Relaxed surfaces of Zr4InN2 (Cmcm)

Miller indices refer to the conventional cell with roughly a = 3.5 Å, b = 11.5 Å, c = 11.9 Å. A slab's termination, or an adsorbate's site, needn't be the most stable one. Unless it was free, the lattice is the bulk crystal's, which may come from another functional.

A (130) slab (6 In, 12 N and 24 Zr atoms), relaxed in RPBE:
42
Lattice="7.7464 0 0 0 11.9613 0 0 0 21.8348" pbc="T T F"
In 7.578 8.971 7.051
Zr 2.64 8.971 7.947
Zr 5.36 7.177 7.963
Zr 5.36 10.765 7.963
N 3.172 6.789 8.26
N 3.172 11.153 8.26
N 6.16 0.734 8.538
In 1.683 2.99 8.481
N 6.16 5.247 8.538
Zr 0.754 6.099 8.574
Zr 0.754 11.843 8.574
Zr 6.562 2.99 8.824
Zr 3.979 1.196 9.016
Zr 3.979 4.785 9.016
Zr 0.373 8.971 10.184
In 5.299 8.971 10.228
Zr 3.011 7.252 10.511
Zr 3.011 10.69 10.511
N 0.753 6.727 10.67
N 0.753 11.215 10.67
Zr 6.214 0 10.917
Zr 6.214 5.981 10.917
N 3.928 0.746 11.165
N 3.928 5.234 11.165
Zr 1.671 1.271 11.324
Zr 1.671 4.709 11.324
In 7.13 2.99 11.607
Zr 4.309 2.99 11.651
Zr 0.703 7.176 12.819
Zr 0.703 10.766 12.819
Zr 5.866 8.971 13.011
Zr 3.928 0.119 13.261
Zr 3.928 5.862 13.261
N 6.268 6.714 13.297
N 6.268 11.228 13.297
In 2.999 8.971 13.354
N 1.51 0.808 13.575
N 1.51 5.173 13.575
Zr 7.068 1.196 13.872
Zr 2.042 2.99 13.888
Zr 7.068 4.784 13.872
In 4.85 2.99 14.783

A (130) slab with N added as an adsorbate (6 In, 13 N and 24 Zr atoms), relaxed in RPBE with the first 22 atoms held:
43
Lattice="7.7464 0 0 0 11.9613 0 0 0 21.8348" pbc="T T F"
In 7.578 8.971 5.801
Zr 5.36 7.177 6.713
Zr 2.64 8.971 6.697
Zr 5.36 10.765 6.713
N 3.172 6.789 7.01
N 3.172 11.153 7.01
In 1.683 2.99 7.231
N 6.16 0.734 7.288
N 6.16 5.247 7.288
Zr 0.754 6.099 7.324
Zr 0.754 11.843 7.324
Zr 6.562 2.99 7.574
Zr 3.979 1.196 7.766
Zr 3.979 4.785 7.766
Zr 0.373 8.971 8.934
In 5.299 8.971 8.978
Zr 3.011 7.252 9.261
Zr 3.011 10.69 9.261
N 0.753 6.727 9.42
N 0.753 11.215 9.42
Zr 6.214 0 9.667
Zr 6.214 5.981 9.667
N 3.924 0.753 9.933
N 3.924 5.228 9.933
Zr 1.67 1.27 10.116
Zr 1.67 4.71 10.116
In 7.122 2.99 10.326
Zr 4.316 2.99 10.373
Zr 0.654 7.177 11.569
Zr 0.654 10.765 11.569
Zr 5.811 8.971 11.753
Zr 4.022 0.099 12.026
Zr 4.022 5.882 12.026
N 6.242 6.733 12.032
N 6.243 11.209 12.032
In 2.958 8.971 12.132
N 1.471 0.798 12.264
N 1.471 5.182 12.264
Zr 7.078 1.278 12.683
Zr 7.078 4.702 12.682
Zr 1.853 2.99 12.826
In 4.639 2.99 13.463
N 7.733 2.99 13.708

A (130) slab with N added as an adsorbate (6 In, 13 N and 24 Zr atoms), relaxed in RPBE with the first 22 atoms held:
43
Lattice="7.7464 0 0 0 11.9613 0 0 0 21.8348" pbc="T T F"
In 7.578 8.971 5.801
Zr 5.36 7.177 6.713
Zr 2.64 8.971 6.697
Zr 5.36 10.765 6.713
N 3.172 6.789 7.01
N 3.172 11.153 7.01
In 1.683 2.99 7.231
N 6.16 0.734 7.288
N 6.16 5.247 7.288
Zr 0.754 6.099 7.324
Zr 0.754 11.843 7.324
Zr 6.562 2.99 7.574
Zr 3.979 1.196 7.766
Zr 3.979 4.785 7.766
Zr 0.373 8.971 8.934
In 5.299 8.971 8.978
Zr 3.011 7.252 9.261
Zr 3.011 10.69 9.261
N 0.753 6.727 9.42
N 0.753 11.215 9.42
Zr 6.214 0 9.667
Zr 6.214 5.981 9.667
N 3.933 0.744 9.909
N 3.934 5.237 9.909
Zr 1.671 1.281 10.065
Zr 1.672 4.699 10.066
Zr 4.298 2.99 10.391
In 7.118 2.991 10.357
Zr 0.717 7.155 11.621
Zr 0.72 10.788 11.621
Zr 6 8.978 11.892
Zr 3.924 0.133 11.996
Zr 3.928 5.849 11.996
N 6.22 6.572 11.987
In 3.136 8.971 11.951
N 6.221 11.366 11.986
N 1.508 0.833 12.349
N 1.507 5.149 12.349
N 0.186 8.972 12.516
Zr 7.078 1.236 12.647
Zr 2.076 2.991 12.631
Zr 7.077 4.745 12.647
In 4.851 2.987 13.571

A (130) slab (6 In, 12 N and 24 Zr atoms), relaxed in r2SCAN:
42
Lattice="7.6848 0 0 0 11.84 0 0 0 21.7744" pbc="T T F"
In 7.547 8.88 7.078
Zr 2.639 8.88 7.923
Zr 5.348 7.116 7.958
Zr 5.348 10.644 7.958
N 3.165 6.722 8.261
N 3.165 11.038 8.261
N 6.134 0.723 8.539
In 1.696 2.96 8.477
N 6.134 5.197 8.539
Zr 0.782 6.036 8.547
Zr 0.782 11.724 8.547
Zr 6.548 2.96 8.801
Zr 3.968 1.191 8.999
Zr 3.968 4.729 8.999
Zr 0.372 8.88 10.145
In 5.269 8.88 10.216
Zr 3.007 7.185 10.492
Zr 3.007 10.575 10.492
N 0.765 6.659 10.64
N 0.765 11.101 10.64
Zr 6.183 0 10.887
Zr 6.183 5.92 10.887
N 3.917 0.739 11.135
N 3.917 5.181 11.135
Zr 1.675 1.265 11.282
Zr 1.675 4.655 11.282
Zr 4.311 2.96 11.63
In 7.098 2.96 11.559
Zr 0.714 7.111 12.776
Zr 0.714 10.649 12.776
Zr 5.819 8.88 12.974
Zr 3.9 0.116 13.227
Zr 3.9 5.804 13.227
N 6.233 6.643 13.235
N 6.233 11.117 13.235
In 2.987 8.88 13.297
N 1.517 0.802 13.514
N 1.517 5.118 13.514
Zr 7.019 1.196 13.817
Zr 7.019 4.724 13.817
Zr 2.043 2.96 13.852
In 4.82 2.96 14.696

A (130) slab with H added as an adsorbate (1 H, 6 In, 12 N and 24 Zr atoms), relaxed in r2SCAN with the first 22 atoms held:
43
Lattice="7.6848 0 0 0 11.84 0 0 0 21.7744" pbc="T T F"
In 7.547 8.88 5.828
Zr 5.348 7.116 6.708
Zr 2.639 8.88 6.673
Zr 5.348 10.644 6.708
N 3.165 6.722 7.011
N 3.165 11.038 7.011
In 1.696 2.96 7.227
N 6.134 0.723 7.289
N 6.134 5.197 7.289
Zr 0.782 6.036 7.297
Zr 0.782 11.724 7.297
Zr 6.548 2.96 7.551
Zr 3.968 1.191 7.749
Zr 3.968 4.729 7.749
Zr 0.372 8.88 8.895
In 5.269 8.88 8.966
Zr 3.007 7.185 9.242
Zr 3.007 10.575 9.242
N 0.765 6.659 9.39
N 0.765 11.101 9.39
Zr 6.183 0 9.637
Zr 6.183 5.92 9.637
N 3.916 0.741 9.888
N 3.916 5.179 9.888
Zr 1.679 1.265 10.031
Zr 1.679 4.655 10.031
In 7.103 2.96 10.277
Zr 4.324 2.96 10.358
Zr 0.7 7.096 11.534
Zr 0.7 10.664 11.535
Zr 5.809 8.88 11.727
Zr 3.925 0.124 11.982
Zr 3.923 5.796 11.982
N 6.215 6.639 11.988
In 2.974 8.88 12.036
N 6.215 11.121 11.989
N 1.513 0.8 12.246
N 1.514 5.12 12.246
Zr 7.01 1.237 12.559
Zr 2.017 2.96 12.629
Zr 7.011 4.684 12.559
In 4.757 2.96 13.392
H 0.181 2.96 13.548

A (130) slab with H added as an adsorbate (1 H, 6 In, 12 N and 24 Zr atoms), relaxed in r2SCAN with the first 22 atoms held:
43
Lattice="7.6848 0 0 0 11.84 0 0 0 21.7744" pbc="T T F"
In 7.547 8.88 5.828
Zr 5.348 7.116 6.708
Zr 2.639 8.88 6.673
Zr 5.348 10.644 6.708
N 3.165 6.722 7.011
N 3.165 11.038 7.011
In 1.696 2.96 7.227
N 6.134 0.723 7.289
N 6.134 5.197 7.289
Zr 0.782 6.036 7.297
Zr 0.782 11.724 7.297
Zr 6.548 2.96 7.551
Zr 3.968 1.191 7.749
Zr 3.968 4.729 7.749
Zr 0.372 8.88 8.895
In 5.269 8.88 8.966
Zr 3.007 7.185 9.242
Zr 3.007 10.575 9.242
N 0.765 6.659 9.39
N 0.765 11.101 9.39
Zr 6.183 0 9.637
Zr 6.183 5.92 9.637
N 3.92 0.736 9.887
N 3.92 5.185 9.887
Zr 1.675 1.264 10.028
Zr 1.675 4.655 10.028
In 7.093 2.959 10.304
Zr 4.302 2.96 10.374
Zr 0.705 7.139 11.554
Zr 0.702 10.619 11.553
Zr 5.845 8.875 11.704
Zr 3.906 0.103 11.967
Zr 3.907 5.819 11.967
N 6.2 6.603 11.958
In 3.026 8.881 11.995
N 6.198 11.152 11.956
N 1.506 0.801 12.254
N 1.507 5.117 12.254
H 0.044 8.879 12.527
Zr 7.026 1.197 12.559
Zr 2.052 2.959 12.585
Zr 7.027 4.72 12.559
In 4.827 2.959 13.444

A (130) slab with N added as an adsorbate (6 In, 13 N and 24 Zr atoms), relaxed in r2SCAN with the first 22 atoms held:
43
Lattice="7.6848 0 0 0 11.84 0 0 0 21.7744" pbc="T T F"
In 7.547 8.88 5.828
Zr 5.348 7.116 6.708
Zr 2.639 8.88 6.673
Zr 5.348 10.644 6.708
N 3.165 6.722 7.011
N 3.165 11.038 7.011
In 1.696 2.96 7.227
N 6.134 0.723 7.289
N 6.134 5.197 7.289
Zr 0.782 6.036 7.297
Zr 0.782 11.724 7.297
Zr 6.548 2.96 7.551
Zr 3.968 1.191 7.749
Zr 3.968 4.729 7.749
Zr 0.372 8.88 8.895
In 5.269 8.88 8.966
Zr 3.007 7.185 9.242
Zr 3.007 10.575 9.242
N 0.765 6.659 9.39
N 0.765 11.101 9.39
Zr 6.183 0 9.637
Zr 6.183 5.92 9.637
N 3.912 0.745 9.903
N 3.912 5.175 9.904
Zr 1.669 1.267 10.071
Zr 1.67 4.654 10.072
Zr 4.311 2.96 10.346
In 7.081 2.961 10.287
Zr 0.677 7.116 11.523
Zr 0.677 10.645 11.523
Zr 5.77 8.881 11.715
Zr 3.981 0.111 11.992
Zr 3.984 5.81 11.992
N 6.212 6.665 11.972
N 6.213 11.096 11.972
In 2.953 8.88 12.074
N 1.485 0.791 12.207
N 1.485 5.13 12.207
Zr 7.04 1.264 12.626
Zr 7.041 4.657 12.629
Zr 1.872 2.96 12.779
In 4.624 2.96 13.372
N 0.002 2.961 13.635

A (130) slab with N added as an adsorbate (6 In, 13 N and 24 Zr atoms), relaxed in r2SCAN with the first 22 atoms held:
43
Lattice="7.6848 0 0 0 11.84 0 0 0 21.7744" pbc="T T F"
In 7.547 8.88 5.828
Zr 5.348 7.116 6.708
Zr 2.639 8.88 6.673
Zr 5.348 10.644 6.708
N 3.165 6.722 7.011
N 3.165 11.038 7.011
In 1.696 2.96 7.227
N 6.134 0.723 7.289
N 6.134 5.197 7.289
Zr 0.782 6.036 7.297
Zr 0.782 11.724 7.297
Zr 6.548 2.96 7.551
Zr 3.968 1.191 7.749
Zr 3.968 4.729 7.749
Zr 0.372 8.88 8.895
In 5.269 8.88 8.966
Zr 3.007 7.185 9.242
Zr 3.007 10.575 9.242
N 0.765 6.659 9.39
N 0.765 11.101 9.39
Zr 6.183 0 9.637
Zr 6.183 5.92 9.637
N 3.923 0.736 9.88
N 3.923 5.184 9.88
Zr 1.676 1.274 10.022
Zr 1.676 4.646 10.022
In 7.086 2.96 10.315
Zr 4.299 2.96 10.369
Zr 0.737 7.084 11.577
Zr 0.736 10.675 11.577
N 6.187 6.511 11.932
In 3.128 8.879 11.884
Zr 5.96 8.878 11.858
N 6.189 11.249 11.932
Zr 3.899 0.129 11.962
Zr 3.899 5.791 11.962
N 1.517 0.822 12.287
N 1.517 5.098 12.287
N 0.202 8.88 12.462
Zr 7.028 1.229 12.592
Zr 2.07 2.961 12.591
Zr 7.028 4.691 12.592
In 4.822 2.96 13.471
